Relaxed surfaces of Sr3Ga2O6 (R-3)

Miller indices refer to the conventional cell with roughly a = 11.4 Å, c = 13.9 Å. A slab's termination, or an adsorbate's site, needn't be the most stable one. Unless it was free, the lattice is the bulk crystal's, which may come from another functional.

A (0001) slab (18 Ga, 54 O and 27 Sr atoms), relaxed in r2SCAN with the first 40 atoms held:
99
Lattice="11.4506 0 0 -5.7253 9.9165 0 0 0 29.3703" pbc="T T F"
Sr 0 0 12.251
Ga 2.603 4.979 12.409
Ga -2.715 5.173 12.409
Ga 0.112 9.682 12.409
O 6.047 1.549 12.708
O 4.043 3.905 12.708
O 7.085 4.462 12.708
O 1.303 3.844 13.101
O -3.048 6.866 13.101
O 1.745 9.123 13.101
Sr 2.863 1.653 13.33
Sr 8.588 1.653 13.33
Sr 5.725 6.611 13.33
O -1.745 4.099 13.559
O 3.048 6.356 13.559
O -1.303 9.378 13.559
O -0.322 1.756 13.952
O 4.365 8.76 13.952
O -4.043 9.317 13.952
Ga -0.112 3.54 14.25
Ga 2.715 8.049 14.25
Ga -2.603 8.243 14.25
Sr 5.725 3.305 14.408
O 3.885 2.103 15.536
O 7.687 2.313 15.536
O 5.604 5.501 15.536
Sr 0 0 15.685
Sr 5.725 0 15.685
Sr -2.863 4.958 15.685
Sr 2.863 4.958 15.685
O 0.121 4.415 15.833
O -1.962 7.604 15.833
O 1.841 7.814 15.833
Sr 0 6.611 16.961
Ga 8.329 1.673 17.119
Ga 3.01 1.867 17.119
Ga 5.837 6.376 17.119
O 9.769 0.599 17.418
O 1.36 1.157 17.418
O 6.047 8.16 17.418
Sr 0 6.611 6.698
O 0.997 4.567 7.191
O -2.268 6.769 7.191
O 1.272 8.496 7.191
Ga 0.231 3.189 7.984
Ga -3.079 8.122 7.984
Ga 2.848 8.522 7.984
O -1.486 2.948 8.37
O 3.915 7.156 8.37
O -2.429 9.729 8.37
Sr 5.917 0.527 8.801
Sr 3.223 4.529 8.801
Sr 8.036 4.861 8.801
O 1.343 2.474 9.188
O -4.254 7.516 9.188
O 2.911 9.842 9.188
O 4.191 2.278 9.358
O 7.382 2.491 9.358
O 5.603 5.148 9.358
Ga 2.72 1.24 9.575
Ga 9.017 1.736 9.575
Ga 5.439 6.941 9.575
O -2.011 5.409 10.743
O 2.046 5.471 10.743
O -0.035 8.953 10.743
Sr 5.725 3.305 11.008
Sr -0.146 3.775 11.069
Sr 2.529 7.903 11.069
Sr -2.383 8.155 11.069
O 2.287 0.48 11.156
O 9.891 1.741 11.156
O 4.998 7.695 11.156
O 7.001 0.444 17.674
O 2.609 3.631 17.674
O 7.566 5.841 17.674
Sr -0.048 3.212 18.095
Sr 2.967 8.269 18.095
Sr -2.92 8.352 18.095
O 4.107 1.054 18.426
O 8.484 3.03 18.426
O 4.584 5.833 18.426
O -1.302 5.4 18.811
O 1.7 6.089 18.811
O -0.398 8.344 18.811
Ga 5.712 0.208 19.013
Ga 8.414 4.843 19.013
Ga 3.05 4.866 19.013
Sr 0 0 19.094
Sr 5.725 3.305 19.608
O 0.027 2.107 20.199
O -3.914 8.839 20.199
O 3.887 8.887 20.199
Sr 0 6.611 20.311
O 6.379 1.129 20.421
Sr 8.859 1.248 20.399
Sr 2.377 1.62 20.399
O 3.514 3.828 20.421
O 7.284 4.96 20.421
Sr 5.94 7.048 20.399

A (10-11) slab (12 Ga, 36 O and 18 Sr atoms), relaxed in r2SCAN with the first 28 atoms held:
66
Lattice="8.1169 0 0 -0.0402 8.1168 0 0 0 31.6334" pbc="T T F"
O 6.491 1.789 12.117
Ga 2.195 2.062 13.465
Ga 6.026 5.754 13.623
O 3.983 1.651 13.683
Ga 5.764 2.183 13.743
Sr 1.952 6.135 13.844
O 1.494 0.432 13.874
O 4.394 6.472 14.009
O 1.797 3.691 14.181
O 5.972 3.973 14.155
O 7.652 6.167 14.331
O 6.169 1.484 15.375
Sr 0 0 15.817
Sr 4.058 0 15.817
Sr -0.02 4.058 15.817
Sr 4.038 4.058 15.817
O 1.908 6.633 16.259
O 0.425 1.95 17.303
O 2.105 4.144 17.478
O 6.279 4.425 17.452
O 3.683 1.644 17.624
Sr 6.125 1.982 17.789
O 6.583 7.684 17.759
Ga 2.313 5.934 17.89
Ga 2.051 2.363 18.01
O 4.093 6.466 17.951
Ga 5.882 6.055 18.169
O 1.586 6.327 19.516
Sr 0.494 4.345 8.096
O 2.066 6.167 8.237
Sr 3.943 7.609 8.187
O 0.51 2.044 8.865
O 6.22 7.646 9.264
O 3.662 1.395 9.543
O 6.737 4.42 9.516
Sr 6.234 1.931 9.631
Ga 2.034 2.186 9.881
Ga 2.42 5.734 10.002
O 1.816 4.035 10.094
Ga 6.001 6.005 10.07
O 4.17 6.206 10.153
O 1.745 6.561 11.478
O 1.651 1.847 11.668
Sr -0.018 3.983 11.78
O 6.544 6.053 11.847
Sr 3.835 8.098 11.802
Sr 8.073 8.069 11.935
Sr 0.085 0.07 19.648
O 1.472 2.239 19.782
Sr 8.091 4.207 19.906
Sr 4.274 8.041 19.94
O 6.371 6.28 19.968
O 6.349 1.396 20.171
O 3.93 1.942 21.454
Ga 2.108 2.17 21.52
O 6.195 4 21.527
Ga 5.77 2.21 21.647
Ga 6.04 5.841 21.74
Sr 1.833 6.268 22.006
O 1.345 0.607 22.107
O 4.29 6.15 22.218
O 1.871 3.83 22.283
O 7.492 6.519 22.601
Sr 4.137 3.854 23.146
O 5.934 1.955 23.441
Sr 7.667 0.477 23.606

A (11-20) slab (12 Ga, 36 O and 18 Sr atoms), relaxed in r2SCAN with the first 27 atoms held:
66
Lattice="8.1169 0 0 0.0804 11.5071 0 0 0 26.5287" pbc="T T F"
O 0.505 9.077 11.421
O 4.434 2.441 11.622
Ga 2.132 8.285 11.631
Sr 0 0 11.743
Sr 4.058 0 11.743
Sr 1.992 2.796 11.743
Sr 0.04 5.754 11.743
Sr 6.205 8.711 11.743
Ga 6.066 3.222 11.855
O 3.763 9.067 11.865
O 7.692 2.43 12.065
O 1.712 7.173 13.046
O 1.948 0.74 13.103
O 6.704 10.443 13.425
O 6.012 4.109 13.489
O 6.531 7.095 13.584
O 1.838 4.29 13.705
Ga 2.235 5.951 14.347
O 4.214 11.172 14.421
Ga 5.804 5.669 14.459
Sr 0.02 2.877 14.606
Sr 4.079 2.877 14.606
Sr 0.06 8.63 14.606
Sr 4.119 8.63 14.606
Ga 2.353 0.085 14.753
O 4.024 6.088 14.791
Ga 6.002 11.31 14.865
O 6.624 4.495 7.762
O 6.066 9.743 7.876
O 2.173 9.833 8.288
O 6.56 1.416 8.374
Sr 4.236 8.495 8.599
Sr 4.808 2.891 8.749
O 4.204 5.634 8.714
Sr 0.034 2.987 8.801
Ga 5.91 11.324 8.757
Sr 8.117 8.883 8.901
Ga 2.428 11.463 8.868
O 4.042 0.518 8.963
Ga 6.111 5.6 9.053
Ga 2.72 5.736 9.647
O 6.567 7.183 9.79
O 1.42 1.098 9.856
O 2.157 7.387 9.959
O 1.573 4.497 10.104
O 6.423 4.359 10.453
O 6.201 10.752 10.495
O 6.332 1.451 15.57
O 1.749 10.104 15.582
O 1.929 1.623 15.652
O 1.537 6.798 15.805
O 6.279 5.039 16.165
O 6.577 10.124 16.2
Sr 0.275 0.148 17.027
O 3.703 3.315 17.104
O 4.482 8.254 17.07
O 0.417 3.192 17.324
Sr 3.867 5.798 17.272
Ga 6.153 8.747 17.313
Ga 2.137 2.362 17.449
Sr 6.111 2.987 17.415
Sr 0.318 5.744 17.595
O 7.691 8.165 17.891
Sr 2.087 8.634 17.875
O 1.936 0.848 18.413
O 2.223 6.549 18.653
